Relaxed structures from a DFT study of the reaction O-H* + GaCl3 → O-GaCl2* + HCl (first ligand exchange) on hydroxylated wurtzite ZnO(0001), with 5.6 bridging OH per nm²

They can include metastable forms and reference structures, such as a clean host or a free molecule. Learned potentials proposed many of the starting structures, and made any amorphous part.

A slab (Cl3GaH12O54Zn48), relaxed in r2SCAN+rVV10 with the first 54 atoms held:
118
Lattice="11.174 0 0 -5.587 9.677 0 0 0 27.5" pbc="T T F"
H 0.863 1.576 6
H 6.45 1.576 6
H 0.863 4.802 6
H 6.45 4.801 6
H 0.863 8.027 6
H 6.45 8.027 6
O 0.86 1.577 6.964
O 6.447 1.577 6.964
O 3.672 3.197 6.997
O 9.259 3.197 6.997
O 0.86 4.803 6.964
O 6.447 4.803 6.964
O -1.915 6.423 6.997
O 3.672 6.423 6.997
O 0.86 8.028 6.964
O 6.447 8.029 6.964
O -1.915 9.648 6.997
O 3.672 9.649 6.997
Zn 4.475 1.585 7.592
Zn 10.062 1.585 7.592
Zn 1.898 3.19 7.625
Zn 7.486 3.19 7.625
Zn -1.112 4.81 7.592
Zn 4.475 4.81 7.592
Zn -3.689 6.416 7.625
Zn 1.899 6.416 7.625
Zn -1.112 8.036 7.592
Zn 4.475 8.036 7.592
Zn -3.689 9.642 7.625
Zn 1.898 9.642 7.625
O 4.606 1.587 9.586
O 10.193 1.587 9.586
O 1.751 3.179 9.559
O 7.339 3.179 9.559
O -0.981 4.812 9.586
O 4.606 4.812 9.586
O 1.752 6.405 9.559
O 7.339 6.405 9.559
O -0.981 8.038 9.586
O 4.606 8.038 9.586
O -3.836 9.63 9.559
O 1.751 9.63 9.559
Zn 3.638 3.2 10.166
Zn 9.225 3.2 10.166
Zn -1.949 6.425 10.166
Zn 3.638 6.425 10.166
Zn -1.949 9.651 10.166
Zn 3.638 9.651 10.166
Zn 0.864 1.565 10.272
Zn 6.451 1.565 10.272
Zn 0.864 4.791 10.272
Zn 6.451 4.79 10.272
Zn 0.864 8.016 10.272
Zn 6.451 8.016 10.272
O 3.613 3.166 12.12
O 9.205 3.218 12.119
O 3.588 6.427 12.129
O -2.002 6.453 12.144
O -1.999 9.613 12.148
O 3.578 9.646 12.139
O 0.873 1.556 12.212
O 6.491 1.592 12.236
O 0.905 4.774 12.227
O 6.462 4.812 12.208
O 6.434 8.03 12.208
O 0.872 8.028 12.268
Zn 4.567 1.55 12.678
Zn 10.141 1.585 12.692
Zn -1.018 4.839 12.671
Zn 4.552 4.804 12.674
Zn -1.034 8.031 12.805
Zn 4.55 8.038 12.751
Zn 1.807 3.138 12.909
Zn 7.4 3.232 12.905
Zn 1.791 6.393 12.926
Zn 7.334 6.435 12.933
Zn -3.835 9.617 12.944
Zn 1.785 9.653 12.952
O 4.6 1.49 14.614
O 10.102 1.631 14.612
O 4.504 4.77 14.591
O -0.976 4.915 14.6
O 4.479 8.045 14.672
O -1.01 8.034 14.793
O 1.87 3.062 14.899
O 7.472 3.309 14.891
O 7.292 6.442 14.894
O -3.855 9.612 14.911
O 7.347 0.034 15.014
O 1.779 6.324 14.951
Zn 3.771 3.126 15.303
Zn -1.8 3.287 15.313
Zn -1.994 6.409 15.298
Zn 3.705 6.39 15.341
Zn -1.983 9.653 15.318
Zn 9.296 0.014 15.353
Zn 6.376 1.743 15.407
Zn 0.794 4.655 15.405
Zn 0.836 8.006 15.483
Zn 0.671 1.531 15.59
Zn 6.244 4.857 15.559
Zn 6.252 8.033 15.77
O 5.404 3.163 16.615
O -0.198 3.308 16.636
O 10.804 0.07 16.702
O 5.197 6.345 16.695
O -1.708 6.116 17.276
O 0.505 7.597 17.396
Cl 4.346 0.342 17.558
H 5.299 3.027 17.561
H -0.324 3.516 17.567
H -2.598 5.939 17.611
H 10.814 0.054 17.663
H 5.17 6.374 17.655
H 1.12 7.984 18.027
Cl -3.711 8.032 18.118
Ga -1.272 7.733 18.159
Cl -0.868 7.593 20.269

A slab (Cl3GaH12O54Zn48), relaxed in r2SCAN+rVV10 with the first 54 atoms held:
118
Lattice="11.174 0 0 -5.587 9.677 0 0 0 27.5" pbc="T T F"
H 0.863 1.576 6
H 6.45 1.576 6
H 0.863 4.802 6
H 6.45 4.801 6
H 0.863 8.027 6
H 6.45 8.027 6
O 0.86 1.577 6.964
O 6.447 1.577 6.964
O 3.672 3.197 6.997
O 9.259 3.197 6.997
O 0.86 4.803 6.964
O 6.447 4.803 6.964
O -1.915 6.423 6.997
O 3.672 6.423 6.997
O 0.86 8.028 6.964
O 6.447 8.029 6.964
O -1.915 9.648 6.997
O 3.672 9.649 6.997
Zn 4.475 1.585 7.592
Zn 10.062 1.585 7.592
Zn 1.898 3.19 7.625
Zn 7.486 3.19 7.625
Zn -1.112 4.81 7.592
Zn 4.475 4.81 7.592
Zn -3.689 6.416 7.625
Zn 1.899 6.416 7.625
Zn -1.112 8.036 7.592
Zn 4.475 8.036 7.592
Zn -3.689 9.642 7.625
Zn 1.898 9.642 7.625
O 4.606 1.587 9.586
O 10.193 1.587 9.586
O 1.751 3.179 9.559
O 7.339 3.179 9.559
O -0.981 4.812 9.586
O 4.606 4.812 9.586
O 1.752 6.405 9.559
O 7.339 6.405 9.559
O -0.981 8.038 9.586
O 4.606 8.038 9.586
O -3.836 9.63 9.559
O 1.751 9.63 9.559
Zn 3.638 3.2 10.166
Zn 9.225 3.2 10.166
Zn -1.949 6.425 10.166
Zn 3.638 6.425 10.166
Zn -1.949 9.651 10.166
Zn 3.638 9.651 10.166
Zn 0.864 1.565 10.272
Zn 6.451 1.565 10.272
Zn 0.864 4.791 10.272
Zn 6.451 4.79 10.272
Zn 0.864 8.016 10.272
Zn 6.451 8.016 10.272
O 3.578 3.182 12.129
O 9.18 3.192 12.124
O 3.598 6.415 12.119
O -1.99 9.62 12.143
O 3.593 9.646 12.116
O 0.902 1.564 12.225
O 6.458 1.599 12.22
O 0.9 4.796 12.248
O 6.438 4.792 12.216
O -1.988 6.405 12.164
O 0.885 8.057 12.229
O 6.462 8.053 12.217
Zn 4.548 1.577 12.708
Zn 10.159 1.575 12.676
Zn -1.01 4.771 12.703
Zn 4.53 4.792 12.725
Zn -1.011 8.034 12.725
Zn 4.55 8.032 12.696
Zn 7.384 0.006 12.922
Zn 7.371 3.201 12.944
Zn 1.801 6.446 12.915
Zn 7.311 6.416 12.876
Zn 1.793 3.158 12.967
Zn -3.795 9.638 12.983
O 4.509 1.549 14.631
O 10.154 1.571 14.587
O 4.455 4.784 14.647
O 4.52 8.022 14.612
O -0.991 4.758 14.674
O -0.985 7.936 14.697
O 7.426 0.085 14.909
O 7.401 3.245 14.914
O 7.324 6.41 14.871
O 1.799 6.515 14.908
O 1.771 3.141 14.995
Zn -1.968 6.345 15.009
O -3.761 9.611 14.981
Zn 3.74 9.648 15.323
Zn 9.279 3.137 15.377
Zn 3.71 3.158 15.414
Zn 0.858 4.849 15.371
Zn 3.721 6.431 15.399
Zn -1.856 9.593 15.37
Zn 0.816 8.175 15.537
Zn 0.658 1.551 15.619
Zn 6.277 1.623 15.561
Zn 6.232 4.797 15.578
Zn 6.257 8.024 15.587
O 5.39 3.131 16.673
O 5.364 6.402 16.681
O -0.286 9.586 16.675
O 5.296 9.621 16.698
O -0.656 2.944 16.934
O 0.144 5.384 17.201
H -0.254 4.47 17.349
H 5.252 3.134 17.625
H 5.163 6.341 17.619
H -0.32 9.493 17.631
H 5.16 9.525 17.645
H -0.964 2.41 17.672
Cl 2.229 7.784 17.794
Cl 2.999 4.359 18.2
Ga 1.38 5.821 18.472
Cl 0.628 5.981 20.463

A slab (Cl3GaH12O54Zn48), relaxed in r2SCAN+rVV10 with the first 54 atoms held:
118
Lattice="11.174 0 0 -5.587 9.677 0 0 0 27.5" pbc="T T F"
H 0.863 1.576 6
H 6.45 1.576 6
H 0.863 4.802 6
H 6.45 4.801 6
H 0.863 8.027 6
H 6.45 8.027 6
O 0.86 1.577 6.964
O 6.447 1.577 6.964
O 3.672 3.197 6.997
O 9.259 3.197 6.997
O 0.86 4.803 6.964
O 6.447 4.803 6.964
O -1.915 6.423 6.997
O 3.672 6.423 6.997
O 0.86 8.028 6.964
O 6.447 8.029 6.964
O -1.915 9.648 6.997
O 3.672 9.649 6.997
Zn 4.475 1.585 7.592
Zn 10.062 1.585 7.592
Zn 1.898 3.19 7.625
Zn 7.486 3.19 7.625
Zn -1.112 4.81 7.592
Zn 4.475 4.81 7.592
Zn -3.689 6.416 7.625
Zn 1.899 6.416 7.625
Zn -1.112 8.036 7.592
Zn 4.475 8.036 7.592
Zn -3.689 9.642 7.625
Zn 1.898 9.642 7.625
O 4.606 1.587 9.586
O 10.193 1.587 9.586
O 1.751 3.179 9.559
O 7.339 3.179 9.559
O -0.981 4.812 9.586
O 4.606 4.812 9.586
O 1.752 6.405 9.559
O 7.339 6.405 9.559
O -0.981 8.038 9.586
O 4.606 8.038 9.586
O -3.836 9.63 9.559
O 1.751 9.63 9.559
Zn 3.638 3.2 10.166
Zn 9.225 3.2 10.166
Zn -1.949 6.425 10.166
Zn 3.638 6.425 10.166
Zn -1.949 9.651 10.166
Zn 3.638 9.651 10.166
Zn 0.864 1.565 10.272
Zn 6.451 1.565 10.272
Zn 0.864 4.791 10.272
Zn 6.451 4.79 10.272
Zn 0.864 8.016 10.272
Zn 6.451 8.016 10.272
O 3.589 3.173 12.13
O 9.181 3.202 12.128
O 3.606 6.395 12.123
O -1.956 6.455 12.134
O -2.007 9.617 12.133
O 3.567 9.632 12.135
O 0.858 1.596 12.212
O 6.488 1.58 12.243
O 0.887 4.789 12.223
O 6.485 4.819 12.232
O 6.443 8.022 12.205
O 0.876 8.028 12.252
Zn 4.557 1.554 12.666
Zn 10.127 1.571 12.698
Zn -1.025 4.819 12.698
Zn 4.563 4.783 12.684
Zn 4.544 8.023 12.706
Zn -1.021 8.05 12.805
Zn 7.387 3.208 12.926
Zn 1.797 6.397 12.916
Zn 7.407 6.455 12.905
Zn -3.847 9.646 12.888
Zn 1.778 3.179 12.958
Zn 1.778 9.632 12.98
O 4.567 1.491 14.591
O 10.048 1.551 14.618
O 4.588 4.711 14.624
O -1.063 4.821 14.617
O 4.503 7.988 14.629
O -1.013 8.114 14.776
O -3.928 9.65 14.841
O 1.868 6.355 14.895
O -3.719 6.508 14.881
O 1.815 3.155 14.951
O 7.385 3.269 14.97
O 1.744 9.64 15.033
Zn 3.728 3.114 15.307
Zn 9.32 3.2 15.326
Zn 3.754 6.34 15.32
Zn -2.055 9.669 15.292
Zn 6.327 1.646 15.439
Zn 6.379 4.941 15.384
Zn -1.827 6.438 15.436
Zn 3.697 9.602 15.362
Zn 0.639 1.541 15.6
Zn 0.708 4.729 15.565
Zn 0.787 7.893 15.558
Zn 6.266 8.038 15.588
O -0.129 6.257 16.649
O -0.304 3.106 16.685
O 5.354 6.283 16.651
O 5.263 9.576 16.706
O 5.098 2.639 16.817
O 3.442 0.676 17.208
H 4.079 1.452 17.213
H -0.402 3.109 17.641
H 5.367 3.177 17.567
H -0.201 6.318 17.605
H 5.337 6.315 17.612
H 5.182 9.569 17.664
Cl -2.817 7.382 17.938
Cl 0.587 8.936 18.04
Ga -1.605 9.159 18.475
Cl 3.716 0.045 20.517

A slab (Cl3GaH12O54Zn48), relaxed in r2SCAN+rVV10 with the first 54 atoms held:
118
Lattice="11.174 0 0 -5.587 9.677 0 0 0 27.5" pbc="T T F"
H 0.863 1.576 6
H 6.45 1.576 6
H 0.863 4.802 6
H 6.45 4.802 6
H 0.863 8.027 6
H 6.45 8.027 6
O 0.86 1.577 6.964
O 6.447 1.577 6.964
O 3.672 3.197 6.997
O 9.259 3.197 6.997
O 0.86 4.803 6.964
O 6.447 4.803 6.964
O -1.915 6.423 6.997
O 3.672 6.423 6.997
O 0.86 8.028 6.964
O 6.447 8.029 6.964
O -1.915 9.648 6.997
O 3.672 9.648 6.997
Zn 4.475 1.585 7.592
Zn 10.062 1.585 7.592
Zn 1.898 3.19 7.626
Zn 7.486 3.19 7.626
Zn -1.112 4.81 7.592
Zn 4.475 4.81 7.592
Zn -3.688 6.416 7.626
Zn 1.898 6.416 7.626
Zn -1.112 8.036 7.592
Zn 4.475 8.036 7.592
Zn -3.688 9.642 7.626
Zn 1.898 9.642 7.626
O 4.606 1.587 9.586
O 10.193 1.587 9.586
O 1.752 3.179 9.559
O 7.339 3.179 9.559
O -0.981 4.812 9.586
O 4.606 4.812 9.586
O 1.752 6.405 9.559
O 7.339 6.405 9.559
O -0.981 8.038 9.586
O 4.606 8.038 9.586
O -3.836 9.63 9.559
O 1.752 9.63 9.559
Zn 3.638 3.2 10.166
Zn 9.225 3.2 10.166
Zn -1.949 6.425 10.166
Zn 3.638 6.425 10.166
Zn -1.949 9.651 10.166
Zn 3.638 9.651 10.166
Zn 0.864 1.565 10.272
Zn 6.451 1.565 10.272
Zn 0.864 4.791 10.272
Zn 6.451 4.79 10.272
Zn 0.864 8.016 10.272
Zn 6.451 8.016 10.272
O 3.582 3.182 12.12
O 9.185 3.218 12.144
O 3.586 6.415 12.115
O -1.992 9.613 12.139
O 3.593 9.646 12.112
O 0.892 1.549 12.218
O 6.473 1.609 12.218
O 6.451 4.791 12.223
O -1.985 6.396 12.16
O 6.472 8.033 12.219
O 0.875 8.061 12.229
O 0.881 4.799 12.256
Zn 4.558 1.569 12.672
Zn 10.147 1.584 12.664
Zn 4.541 4.799 12.697
Zn -1.027 8.016 12.739
Zn 4.558 8.03 12.671
Zn -1.021 4.796 12.785
Zn 7.381 0.007 12.914
Zn 1.785 3.152 12.924
Zn 1.788 6.45 12.905
Zn 7.342 6.408 12.913
Zn 7.376 3.205 12.972
Zn -3.797 9.627 12.971
O 4.524 1.551 14.589
O 10.135 1.563 14.575
O 4.451 4.793 14.617
O 4.514 8.011 14.584
O -1.002 7.948 14.697
O -0.974 4.794 14.776
O 7.423 0.088 14.902
O 1.775 3.1 14.934
O 7.319 6.401 14.898
O 1.777 6.525 14.908
O 7.401 3.238 14.967
O -3.774 9.605 14.973
Zn 3.694 3.148 15.325
Zn -1.97 6.379 15.265
Zn -1.867 9.613 15.35
Zn 3.731 9.631 15.3
Zn 9.305 3.139 15.396
Zn 0.912 4.827 15.363
Zn 3.694 6.43 15.359
Zn 0.788 8.211 15.502
Zn 0.657 1.513 15.576
Zn 6.253 1.643 15.573
Zn 6.211 4.806 15.583
Zn 6.242 8 15.573
O 5.285 0.032 16.648
O 5.263 3.191 16.679
O 5.272 6.39 16.689
O 5.26 9.537 16.695
O -0.59 2.764 16.933
H 0.309 3.896 17.406
O 0.937 4.701 17.368
H -0.906 2.163 17.613
H 5.145 3.165 17.632
H 5.131 6.373 17.64
H 5.133 9.399 17.638
H -0.343 9.563 17.597
Cl -1.689 6.646 17.721
Cl 1.804 7.706 17.904
Ga 0.39 6.065 18.416
Cl 0.303 5.728 20.52

A slab (H12O54Zn48), relaxed in r2SCAN+rVV10 with the first 54 atoms held:
114
Lattice="11.174 0 0 -5.587 9.677 0 0 0 27.5" pbc="T T F"
H 0.863 1.576 6
H 6.45 1.576 6
H 0.863 4.802 6
H 6.45 4.802 6
H 0.863 8.027 6
H 6.45 8.027 6
O 0.86 1.577 6.964
O 6.447 1.577 6.964
O 3.672 3.197 6.997
O 9.259 3.197 6.997
O 0.86 4.803 6.964
O 6.447 4.803 6.964
O -1.915 6.423 6.997
O 3.672 6.423 6.997
O 0.86 8.028 6.964
O 6.447 8.029 6.964
O -1.915 9.648 6.997
O 3.672 9.648 6.997
Zn 4.475 1.585 7.592
Zn 10.062 1.585 7.592
Zn 1.898 3.19 7.626
Zn 7.486 3.19 7.626
Zn -1.112 4.81 7.592
Zn 4.475 4.81 7.592
Zn -3.688 6.416 7.626
Zn 1.898 6.416 7.626
Zn -1.112 8.036 7.592
Zn 4.475 8.036 7.592
Zn -3.688 9.642 7.626
Zn 1.898 9.642 7.626
O 4.606 1.587 9.586
O 10.193 1.587 9.586
O 1.752 3.179 9.559
O 7.339 3.179 9.559
O -0.981 4.812 9.586
O 4.606 4.812 9.586
O 1.752 6.405 9.559
O 7.339 6.405 9.559
O -0.981 8.038 9.586
O 4.606 8.038 9.586
O -3.836 9.63 9.559
O 1.752 9.63 9.559
Zn 3.638 3.2 10.166
Zn 9.225 3.2 10.166
Zn -1.949 6.425 10.166
Zn 3.638 6.425 10.166
Zn -1.949 9.651 10.166
Zn 3.638 9.651 10.166
Zn 0.864 1.565 10.272
Zn 6.451 1.565 10.272
Zn 0.864 4.791 10.272
Zn 6.451 4.79 10.272
Zn 0.864 8.016 10.272
Zn 6.451 8.016 10.272
O 9.195 0.008 12.139
O 3.632 3.163 12.118
O 9.192 3.208 12.118
O -2.008 6.403 12.118
O 3.572 6.426 12.145
O -1.994 9.6 12.145
O 0.862 1.55 12.229
O 6.48 1.591 12.219
O 0.922 4.801 12.228
O 6.451 4.798 12.21
O 6.447 8.058 12.215
O 0.869 8.029 12.266
Zn 4.572 1.537 12.688
Zn -1.011 4.806 12.687
Zn 4.55 4.805 12.693
Zn 4.545 8.048 12.692
Zn 10.139 1.628 12.784
Zn -1.054 7.984 12.758
Zn 1.814 3.147 12.867
Zn 7.397 3.211 12.935
Zn 7.339 6.428 12.882
Zn 1.8 9.667 12.907
Zn 1.777 6.416 12.973
Zn -3.802 9.638 12.974
O 4.581 1.446 14.619
O 4.493 4.789 14.624
O -0.908 4.86 14.592
O 4.458 8.067 14.622
O 10.088 1.732 14.722
O -1.091 7.849 14.714
O 1.909 3.078 14.833
O 7.249 6.468 14.833
O 7.401 0.033 14.922
O 7.397 3.248 14.898
O -3.774 9.632 14.977
O 1.752 6.429 15.076
Zn 9.32 0.055 15.317
Zn 3.787 3.102 15.285
Zn 3.72 6.42 15.341
Zn 0.847 4.649 15.382
Zn -2.046 6.268 15.359
Zn 0.725 8.13 15.421
Zn -1.861 9.54 15.365
Zn 6.34 1.652 15.483
Zn -1.861 3.401 15.542
Zn 6.281 4.824 15.515
Zn 6.226 8.045 15.548
Zn 0.705 1.582 15.601
O 5.328 3.101 16.67
O 0.08 3.276 16.714
O 5.287 6.408 16.702
O -0.288 9.405 16.73
O 5.291 9.653 16.7
O -2.267 4.995 16.882
H 8.13 5.084 17.442
H 5.181 2.983 17.612
H -0.138 3.472 17.628
H 5.142 6.407 17.652
H -0.42 9.202 17.66
H 5.175 9.665 17.653

A slab (H12O54Zn48), relaxed in r2SCAN+rVV10 with the first 54 atoms held:
114
Lattice="11.174 0 0 -5.587 9.677 0 0 0 27.5" pbc="T T F"
H 0.863 1.576 6
H 6.45 1.576 6
H 0.863 4.802 6
H 6.45 4.802 6
H 0.863 8.027 6
H 6.45 8.027 6
O 0.86 1.577 6.964
O 6.447 1.577 6.964
O 3.672 3.197 6.997
O 9.259 3.197 6.997
O 0.86 4.803 6.964
O 6.447 4.803 6.964
O -1.915 6.423 6.997
O 3.672 6.423 6.997
O 0.86 8.028 6.964
O 6.447 8.029 6.964
O -1.915 9.648 6.997
O 3.672 9.648 6.997
Zn 4.475 1.585 7.592
Zn 10.062 1.585 7.592
Zn 1.898 3.19 7.626
Zn 7.486 3.19 7.626
Zn -1.112 4.81 7.592
Zn 4.475 4.81 7.592
Zn -3.688 6.416 7.626
Zn 1.898 6.416 7.626
Zn -1.112 8.036 7.592
Zn 4.475 8.036 7.592
Zn -3.688 9.642 7.626
Zn 1.898 9.642 7.626
O 4.606 1.587 9.586
O 10.193 1.587 9.586
O 1.752 3.179 9.559
O 7.339 3.179 9.559
O -0.981 4.812 9.586
O 4.606 4.812 9.586
O 1.752 6.405 9.559
O 7.339 6.405 9.559
O -0.981 8.038 9.586
O 4.606 8.038 9.586
O -3.836 9.63 9.559
O 1.752 9.63 9.559
Zn 3.638 3.2 10.166
Zn 9.225 3.2 10.166
Zn -1.949 6.425 10.166
Zn 3.638 6.425 10.166
Zn -1.949 9.651 10.166
Zn 3.638 9.651 10.166
Zn 0.864 1.565 10.272
Zn 6.451 1.565 10.272
Zn 0.864 4.791 10.272
Zn 6.451 4.79 10.272
Zn 0.864 8.016 10.272
Zn 6.451 8.016 10.272
O 3.581 3.192 12.126
O 9.168 3.191 12.127
O -2.006 6.417 12.127
O 3.582 6.417 12.127
O -2.006 9.643 12.127
O 3.581 9.643 12.127
O 0.887 1.576 12.23
O 6.474 1.575 12.23
O 0.887 4.802 12.23
O 6.475 4.801 12.23
O 0.887 8.027 12.23
O 6.475 8.027 12.23
Zn 4.557 1.579 12.675
Zn 10.143 1.579 12.675
Zn -1.031 4.804 12.676
Zn 4.557 4.804 12.675
Zn -1.031 8.03 12.676
Zn 4.557 8.03 12.674
Zn 1.78 3.189 12.957
Zn 7.367 3.188 12.958
Zn 1.78 6.415 12.957
Zn 7.367 6.415 12.959
Zn -3.807 9.641 12.958
Zn 1.78 9.64 12.958
O 4.533 1.574 14.601
O 10.12 1.572 14.601
O -1.054 4.798 14.602
O 4.535 4.799 14.601
O -1.055 8.025 14.602
O 4.534 8.024 14.6
O 1.797 3.194 14.965
O 7.384 3.191 14.966
O 1.798 6.418 14.965
O 7.384 6.418 14.967
O -3.791 9.645 14.967
O 1.797 9.643 14.966
Zn 3.714 3.187 15.306
Zn 9.301 3.184 15.307
Zn -1.873 6.412 15.308
Zn 3.715 6.412 15.306
Zn -1.874 9.639 15.306
Zn 3.714 9.636 15.306
Zn 0.673 1.579 15.568
Zn 6.261 1.578 15.567
Zn 0.675 4.804 15.562
Zn 6.262 4.803 15.567
Zn 0.674 8.029 15.565
Zn 6.261 8.03 15.567
O -0.312 3.177 16.696
O 5.276 3.181 16.697
O -0.311 6.406 16.696
O 5.274 6.406 16.697
O -0.312 9.634 16.697
O 5.274 9.63 16.698
H -0.445 3.158 17.647
H 5.143 3.171 17.649
H -0.441 6.391 17.647
H 5.141 6.395 17.649
H -0.444 9.626 17.648
H 5.14 9.614 17.649

A slab (Cl2GaH11O54Zn48), relaxed in r2SCAN+rVV10 with the first 54 atoms held:
116
Lattice="11.174 0 0 -5.587 9.677 0 0 0 27.5" pbc="T T F"
H 0.863 1.576 6
H 6.45 1.576 6
H 0.863 4.802 6
H 6.45 4.801 6
H 0.863 8.027 6
H 6.45 8.027 6
O 0.86 1.577 6.964
O 6.447 1.577 6.964
O 3.672 3.197 6.997
O 9.259 3.197 6.997
O 0.86 4.803 6.964
O 6.447 4.803 6.964
O -1.915 6.423 6.997
O 3.672 6.423 6.997
O 0.86 8.028 6.964
O 6.447 8.029 6.964
O -1.915 9.648 6.997
O 3.672 9.649 6.997
Zn 4.475 1.585 7.592
Zn 10.062 1.585 7.592
Zn 1.898 3.19 7.625
Zn 7.486 3.19 7.625
Zn -1.112 4.81 7.592
Zn 4.475 4.81 7.592
Zn -3.689 6.416 7.625
Zn 1.899 6.416 7.625
Zn -1.112 8.036 7.592
Zn 4.475 8.036 7.592
Zn -3.689 9.642 7.625
Zn 1.898 9.642 7.625
O 4.606 1.587 9.586
O 10.193 1.587 9.586
O 1.751 3.179 9.559
O 7.339 3.179 9.559
O -0.981 4.812 9.586
O 4.606 4.812 9.586
O 1.752 6.405 9.559
O 7.339 6.405 9.559
O -0.981 8.038 9.586
O 4.606 8.038 9.586
O -3.836 9.63 9.559
O 1.751 9.63 9.559
Zn 3.638 3.2 10.166
Zn 9.225 3.2 10.166
Zn -1.949 6.425 10.166
Zn 3.638 6.425 10.166
Zn -1.949 9.651 10.166
Zn 3.638 9.651 10.166
Zn 0.864 1.565 10.272
Zn 6.451 1.565 10.272
Zn 0.864 4.791 10.272
Zn 6.451 4.79 10.272
Zn 0.864 8.016 10.272
Zn 6.451 8.016 10.272
O 9.179 0.001 12.147
O 3.594 3.192 12.123
O 9.175 3.221 12.142
O -1.988 6.392 12.13
O 3.59 6.44 12.131
O -1.991 9.642 12.112
O 0.857 1.543 12.24
O 6.472 1.558 12.22
O 6.445 4.8 12.219
O 0.901 8.047 12.218
O 6.465 7.994 12.219
O 0.903 4.806 12.251
Zn 4.565 1.575 12.684
Zn 10.118 1.614 12.746
Zn 4.541 4.818 12.702
Zn -1.018 8.02 12.655
Zn 4.555 8.056 12.695
Zn -1.013 4.808 12.755
Zn 1.791 3.153 12.896
Zn 7.343 3.186 12.919
Zn 7.377 6.389 12.944
Zn 1.79 6.454 12.941
Zn -3.789 9.593 12.897
Zn 1.785 9.644 12.995
O 4.513 1.573 14.603
O 4.451 4.832 14.628
O -1.04 8.017 14.557
O 4.539 8.103 14.626
O 10.109 1.719 14.707
O -0.935 4.796 14.709
O 1.784 3.073 14.913
O 7.29 3.195 14.892
O 7.389 6.36 14.927
O -3.754 9.532 14.892
O 1.797 6.498 14.969
O 1.813 9.663 14.991
Zn 3.713 3.178 15.337
Zn 3.719 6.486 15.343
Zn -1.847 9.61 15.298
Zn 9.307 0.038 15.356
Zn 0.754 1.432 15.394
Zn 9.168 3.299 15.352
Zn 0.897 4.805 15.36
Zn -1.887 6.444 15.365
Zn 6.246 1.577 15.577
Zn 6.223 4.799 15.572
Zn 6.29 7.978 15.553
Zn 0.606 8.03 15.654
O 10.945 0.088 16.673
O 5.272 3.204 16.697
O 5.304 6.465 16.68
O -0.312 9.653 16.68
O -0.656 6.69 16.879
O -1.881 3.959 17.279
H 10.89 0.214 17.625
H 5.106 3.214 17.644
H 5.199 6.487 17.636
H -0.476 9.484 17.613
Cl 1.318 4.314 17.745
H 8.781 3.541 17.978
Ga -0.738 5.302 17.979
Cl -1.266 5.448 20.061

A slab (Cl2GaH11O54Zn48), relaxed in r2SCAN+rVV10 with the first 54 atoms held:
116
Lattice="11.174 0 0 -5.587 9.677 0 0 0 27.5" pbc="T T F"
H 0.863 1.576 6
H 6.45 1.576 6
H 0.863 4.802 6
H 6.45 4.801 6
H 0.863 8.027 6
H 6.45 8.027 6
O 0.86 1.577 6.964
O 6.447 1.577 6.964
O 3.672 3.197 6.997
O 9.259 3.197 6.997
O 0.86 4.803 6.964
O 6.447 4.803 6.964
O -1.915 6.423 6.997
O 3.672 6.423 6.997
O 0.86 8.028 6.964
O 6.447 8.029 6.964
O -1.915 9.648 6.997
O 3.672 9.649 6.997
Zn 4.475 1.585 7.592
Zn 10.062 1.585 7.592
Zn 1.898 3.19 7.625
Zn 7.486 3.19 7.625
Zn -1.112 4.81 7.592
Zn 4.475 4.81 7.592
Zn -3.689 6.416 7.625
Zn 1.899 6.416 7.625
Zn -1.112 8.036 7.592
Zn 4.475 8.036 7.592
Zn -3.689 9.642 7.625
Zn 1.898 9.642 7.625
O 4.606 1.587 9.586
O 10.193 1.587 9.586
O 1.751 3.179 9.559
O 7.339 3.179 9.559
O -0.981 4.812 9.586
O 4.606 4.812 9.586
O 1.752 6.405 9.559
O 7.339 6.405 9.559
O -0.981 8.038 9.586
O 4.606 8.038 9.586
O -3.836 9.63 9.559
O 1.751 9.63 9.559
Zn 3.638 3.2 10.166
Zn 9.225 3.2 10.166
Zn -1.949 6.425 10.166
Zn 3.638 6.425 10.166
Zn -1.949 9.651 10.166
Zn 3.638 9.651 10.166
Zn 0.864 1.565 10.272
Zn 6.451 1.565 10.272
Zn 0.864 4.791 10.272
Zn 6.451 4.79 10.272
Zn 0.864 8.016 10.272
Zn 6.451 8.016 10.272
O 9.193 0.001 12.143
O 3.596 3.168 12.137
O 9.205 3.226 12.139
O -1.998 6.371 12.118
O 3.586 6.428 12.135
O -1.978 9.621 12.113
O 0.883 1.543 12.242
O 6.46 1.583 12.222
O 6.422 4.816 12.203
O 6.455 8.016 12.213
O 0.905 8.059 12.225
O 0.896 4.801 12.261
Zn 4.552 1.55 12.721
Zn 10.145 1.614 12.733
Zn 4.531 4.803 12.719
Zn -1.028 7.992 12.66
Zn 4.554 8.042 12.705
Zn -1.015 4.823 12.811
Zn 1.792 3.158 12.92
Zn 7.365 3.223 12.862
Zn 1.784 6.447 12.937
Zn 7.367 6.403 12.921
Zn -3.771 9.589 12.917
Zn 1.799 9.674 12.941
O 4.419 4.779 14.648
O -1.02 7.874 14.552
O 4.505 8.079 14.636
O 4.526 1.462 14.656
O 10.15 1.694 14.688
O 7.326 3.276 14.817
O -0.944 4.807 14.77
O 7.319 6.378 14.871
O -3.715 9.512 14.905
O 7.41 0.087 14.965
O 1.795 3.071 14.953
O 1.781 6.519 14.971
Zn 9.333 0.038 15.352
Zn 0.79 1.408 15.398
Zn 6.314 1.687 15.449
Zn 3.728 3.103 15.358
Zn 9.195 3.258 15.351
Zn 0.887 4.799 15.412
Zn 3.708 6.449 15.361
Zn -1.808 9.474 15.391
Zn -1.972 6.413 15.452
Zn 0.706 8.143 15.473
Zn 6.221 4.822 15.554
Zn 6.279 7.971 15.562
O 10.956 0.061 16.665
O 5.341 3.108 16.659
O 5.287 6.425 16.68
O -0.398 9.179 16.803
O -1.947 3.591 17.317
O -1.574 6.603 17.298
H -0.754 8.472 17.375
H 10.924 0.134 17.624
H 5.252 3.006 17.611
H 5.207 6.413 17.638
Cl 1.084 4.665 17.748
H 9.023 2.912 17.966
Ga -1.194 5.122 18.149
Cl -1.482 4.767 20.25
